Relaxed structures: P63/mmc Zn(0001) on P-3m1 Ge2Sb2Te5(0001)

19 cells of Zn(0001) on 7 of Ge2Sb2Te5(0001), with [8-1-70] along [5-4-10]; the film is strained by −2.0% and −2.0% in the plane and +4.5% along its normal. The learned potential PET-MAD placed the film on the substrate, for up to three pairs of terminations. DFT then relaxed up to 6 Å on each side of the interface, with the rest of the substrate held and the rest of the film rigid, and the same atoms of each slab alone.

The interface (Ge28Sb28Te70Zn95), relaxed in r2SCAN+rVV10:
221
Lattice="-2.1216 11.0243 0 -8.4865 -7.3495 0 0 0 57.6" pbc="T T F"
Te -8.483 -2.448 6.623
Te -4.24 -2.448 6.623
Te -6.362 1.227 6.623
Te -2.118 1.227 6.623
Te -8.483 4.902 6.623
Te -4.24 4.902 6.623
Te -2.118 8.577 6.623
Sb -8.481 -7.346 8.329
Sb -6.359 -3.671 8.329
Sb -8.481 0.004 8.329
Sb -4.238 0.004 8.329
Sb -6.359 3.679 8.329
Sb -2.116 3.679 8.329
Sb -4.238 7.353 8.329
Te -8.485 -4.897 10.345
Te -6.363 -1.223 10.345
Te -2.12 -1.223 10.345
Te -8.485 2.452 10.345
Te -4.241 2.452 10.345
Te -6.363 6.127 10.345
Te -2.12 6.127 10.345
Ge -8.486 -2.45 12.005
Ge -4.243 -2.45 12.005
Ge -6.365 1.225 12.005
Ge -2.122 1.225 12.005
Ge -8.486 4.9 12.005
Ge -4.243 4.9 12.005
Ge -2.122 8.575 12.005
Te -6.365 -3.675 13.724
Te -8.486 0 13.724
Te -4.243 0 13.724
Te 0 0 13.724
Te -6.365 3.675 13.724
Te -2.122 3.675 13.724
Te -4.243 7.349 13.724
Ge -8.486 -4.9 15.443
Ge -6.365 -1.225 15.443
Ge -2.122 -1.225 15.443
Ge -8.486 2.45 15.443
Ge -4.243 2.45 15.443
Ge -6.365 6.125 15.443
Ge -2.122 6.125 15.443
Te -8.486 -2.45 17.102
Te -4.243 -2.45 17.102
Te -6.365 1.225 17.102
Te -2.122 1.225 17.102
Te -8.486 4.9 17.102
Te -4.243 4.9 17.102
Te -2.122 8.575 17.102
Sb -6.365 -3.675 19.131
Sb -8.486 0 19.131
Sb -4.243 0 19.131
Sb 0 0 19.131
Sb -6.365 3.675 19.131
Sb -2.122 3.675 19.131
Sb -4.243 7.349 19.131
Te -8.486 -4.9 20.834
Te -6.365 -1.225 20.834
Te -2.122 -1.225 20.834
Te -8.486 2.45 20.834
Te -4.243 2.45 20.834
Te -6.365 6.125 20.834
Te -2.122 6.125 20.834
Te -8.486 -2.45 23.944
Te -4.243 -2.45 23.944
Te -6.365 1.225 23.944
Te -2.122 1.225 23.944
Te -8.486 4.9 23.944
Te -4.243 4.9 23.944
Te -2.122 8.575 23.944
Sb -6.365 -3.675 25.647
Sb -8.486 0 25.647
Sb -4.243 0 25.647
Sb 0 0 25.647
Sb -6.365 3.675 25.647
Sb -2.122 3.675 25.647
Sb -4.243 7.349 25.647
Te -8.486 -4.9 27.676
Te -6.365 -1.225 27.676
Te -2.122 -1.225 27.676
Te -8.486 2.45 27.676
Te -4.243 2.45 27.676
Te -6.365 6.125 27.676
Te -2.122 6.125 27.676
Ge -8.486 -2.45 29.335
Ge -4.243 -2.45 29.335
Ge -6.365 1.225 29.335
Ge -2.122 1.225 29.335
Ge -8.486 4.9 29.335
Ge -4.243 4.9 29.335
Ge -2.122 8.575 29.335
Te -6.365 -3.675 31.054
Te -8.486 0 31.054
Te -4.243 0 31.054
Te 0 0 31.054
Te -6.365 3.675 31.054
Te -2.122 3.675 31.054
Te -4.243 7.349 31.054
Ge -8.486 -4.9 32.773
Ge -6.365 -1.225 32.773
Ge -2.122 -1.225 32.773
Ge -8.486 2.45 32.773
Ge -4.243 2.45 32.773
Ge -6.365 6.125 32.773
Ge -2.122 6.125 32.773
Te -8.483 -2.457 34.437
Te -6.371 1.223 34.427
Te -2.128 1.229 34.436
Te -8.499 4.892 34.434
Te -4.26 4.899 34.449
Te -2.123 8.56 34.447
Te -4.241 -2.444 34.452
Sb -6.363 -3.668 36.441
Sb -8.509 0.015 36.435
Sb -4.252 -0.024 36.432
Sb -10.605 3.671 36.434
Sb -6.353 3.687 36.434
Sb -2.134 3.68 36.438
Sb -4.25 7.353 36.459
Te -8.491 -4.902 38.151
Te -6.352 -1.236 38.186
Te -2.142 -1.213 38.183
Te -8.511 2.44 38.183
Te -4.25 2.477 38.178
Te -6.368 6.107 38.191
Te -2.108 6.135 38.186
Zn -8.472 -4.969 41.045
Zn -4.334 3.342 41.043
Zn -5.458 -1.683 41.09
Zn -2.996 -0.907 41.091
Zn -9.254 1.804 41.081
Zn -6.241 5.089 41.116
Zn -1.327 6.631 41.09
Zn -6.024 -4.188 41.319
Zn -7.923 -2.459 41.316
Zn -0.534 -0.133 41.327
Zn -7.366 0.066 41.288
Zn -4.897 0.821 41.309
Zn -2.431 1.599 41.32
Zn -6.784 2.577 41.31
Zn -1.891 4.112 41.325
Zn -8.689 4.323 41.307
Zn -3.791 5.851 41.313
Zn -5.68 7.61 41.297
Zn -3.212 8.373 41.308
Zn -8.002 -6.359 43.731
Zn -7.445 -3.851 43.748
Zn -4.983 -3.07 43.732
Zn -9.341 -2.102 43.731
Zn -6.878 -1.334 43.681
Zn -1.971 0.21 43.735
Zn -6.324 1.181 43.744
Zn -3.873 1.96 43.694
Zn -1.408 2.726 43.736
Zn -8.226 2.915 43.695
Zn -5.764 3.697 43.74
Zn -3.317 4.467 43.746
Zn -7.662 5.436 43.734
Zn -5.212 6.205 43.728
Zn -2.744 6.98 43.708
Zn -4.656 8.729 43.713
Zn -2.189 9.494 43.745
Zn -4.426 -0.564 43.754
Zn -8.787 0.407 43.75
Zn -8.441 -4.945 46.108
Zn -5.985 -4.171 46.108
Zn -7.883 -2.43 46.108
Zn -5.426 -1.657 46.108
Zn -2.97 -0.883 46.108
Zn -0.513 -0.109 46.108
Zn -7.325 0.084 46.108
Zn -4.868 0.858 46.108
Zn -2.412 1.631 46.108
Zn -9.223 1.825 46.108
Zn -6.766 2.598 46.108
Zn -4.31 3.372 46.108
Zn -1.853 4.146 46.108
Zn -8.665 4.339 46.108
Zn -6.208 5.113 46.108
Zn -3.751 5.886 46.108
Zn -1.295 6.66 46.108
Zn -5.65 7.627 46.108
Zn -3.193 8.401 46.108
Zn -8.001 -6.369 48.503
Zn -7.443 -3.854 48.503
Zn -4.986 -3.081 48.503
Zn -9.341 -2.114 48.503
Zn -6.884 -1.34 48.503
Zn -4.428 -0.566 48.503
Zn -1.971 0.207 48.503
Zn -8.783 0.4 48.503
Zn -6.326 1.174 48.503
Zn -3.869 1.948 48.503
Zn -1.413 2.721 48.503
Zn -8.224 2.915 48.503
Zn -5.768 3.688 48.503
Zn -3.311 4.462 48.503
Zn -7.666 5.429 48.503
Zn -5.209 6.203 48.503
Zn -2.753 6.976 48.503
Zn -4.651 8.717 48.503
Zn -2.195 9.491 48.503
Zn -8.448 -4.955 50.967
Zn -5.991 -4.181 50.967
Zn -7.89 -2.44 50.967
Zn -5.433 -1.667 50.967
Zn -2.976 -0.893 50.967
Zn -0.52 -0.119 50.967
Zn -7.331 0.074 50.967
Zn -4.875 0.848 50.967
Zn -2.418 1.621 50.967
Zn -9.23 1.815 50.967
Zn -6.773 2.588 50.967
Zn -4.316 3.362 50.967
Zn -1.86 4.136 50.967
Zn -8.671 4.329 50.967
Zn -6.215 5.103 50.967
Zn -3.758 5.876 50.967
Zn -1.302 6.65 50.967
Zn -5.656 7.617 50.967
Zn -3.2 8.391 50.967

The strained slab of P63/mmc Zn(0001) alone (Zn95), relaxed in r2SCAN+rVV10:
95
Lattice="-2.1216 11.0243 0 -8.4865 -7.3495 0 0 0 23.04" pbc="T T F"
Zn -8.456 -4.964 6.678
Zn -6.002 -4.189 6.682
Zn -7.9 -2.45 6.686
Zn -5.443 -1.675 6.678
Zn -2.985 -0.902 6.68
Zn -0.529 -0.128 6.67
Zn -7.341 0.065 6.671
Zn -4.885 0.838 6.684
Zn -2.428 1.612 6.687
Zn -9.239 1.805 6.679
Zn -6.781 2.58 6.682
Zn -4.326 3.353 6.677
Zn -1.87 4.127 6.682
Zn -8.681 4.319 6.681
Zn -6.224 5.094 6.679
Zn -3.768 5.869 6.679
Zn -1.311 6.641 6.677
Zn -5.667 7.609 6.678
Zn -3.209 8.382 6.687
Zn -8.011 -6.378 9.136
Zn -7.452 -3.865 9.139
Zn -4.994 -3.093 9.133
Zn -9.35 -2.124 9.129
Zn -6.893 -1.351 9.134
Zn -4.437 -0.577 9.13
Zn -1.978 0.194 9.137
Zn -8.791 0.391 9.133
Zn -6.336 1.162 9.133
Zn -3.88 1.936 9.13
Zn -1.423 2.71 9.128
Zn -8.235 2.904 9.126
Zn -5.777 3.677 9.14
Zn -3.321 4.45 9.13
Zn -7.675 5.417 9.125
Zn -5.218 6.191 9.132
Zn -2.761 6.964 9.133
Zn -4.66 8.706 9.131
Zn -2.203 9.479 9.129
Zn -8.453 -4.958 11.512
Zn -5.996 -4.185 11.512
Zn -7.894 -2.444 11.512
Zn -5.438 -1.671 11.512
Zn -2.981 -0.897 11.512
Zn -0.525 -0.123 11.512
Zn -7.336 0.07 11.512
Zn -4.88 0.844 11.512
Zn -2.423 1.617 11.512
Zn -9.235 1.811 11.512
Zn -6.778 2.584 11.512
Zn -4.321 3.358 11.512
Zn -1.865 4.132 11.512
Zn -8.676 4.325 11.512
Zn -6.219 5.099 11.512
Zn -3.763 5.872 11.512
Zn -1.306 6.646 11.512
Zn -5.661 7.613 11.512
Zn -3.205 8.387 11.512
Zn -8.012 -6.383 13.907
Zn -7.454 -3.868 13.907
Zn -4.997 -3.095 13.907
Zn -9.352 -2.128 13.907
Zn -6.896 -1.354 13.907
Zn -4.439 -0.58 13.907
Zn -1.983 0.193 13.907
Zn -8.794 0.387 13.907
Zn -6.338 1.16 13.907
Zn -3.881 1.934 13.907
Zn -1.424 2.708 13.907
Zn -8.236 2.901 13.907
Zn -5.779 3.675 13.907
Zn -3.323 4.448 13.907
Zn -7.677 5.415 13.907
Zn -5.221 6.189 13.907
Zn -2.764 6.963 13.907
Zn -4.662 8.703 13.907
Zn -2.206 9.477 13.907
Zn -8.459 -4.968 16.37
Zn -6.003 -4.195 16.37
Zn -7.901 -2.454 16.37
Zn -5.445 -1.681 16.37
Zn -2.988 -0.907 16.37
Zn -0.531 -0.133 16.37
Zn -7.343 0.06 16.37
Zn -4.886 0.834 16.37
Zn -2.429 1.607 16.37
Zn -9.241 1.801 16.37
Zn -6.784 2.575 16.37
Zn -4.328 3.348 16.37
Zn -1.871 4.122 16.37
Zn -8.683 4.315 16.37
Zn -6.226 5.089 16.37
Zn -3.769 5.862 16.37
Zn -1.313 6.636 16.37
Zn -5.668 7.603 16.37
Zn -3.211 8.377 16.37
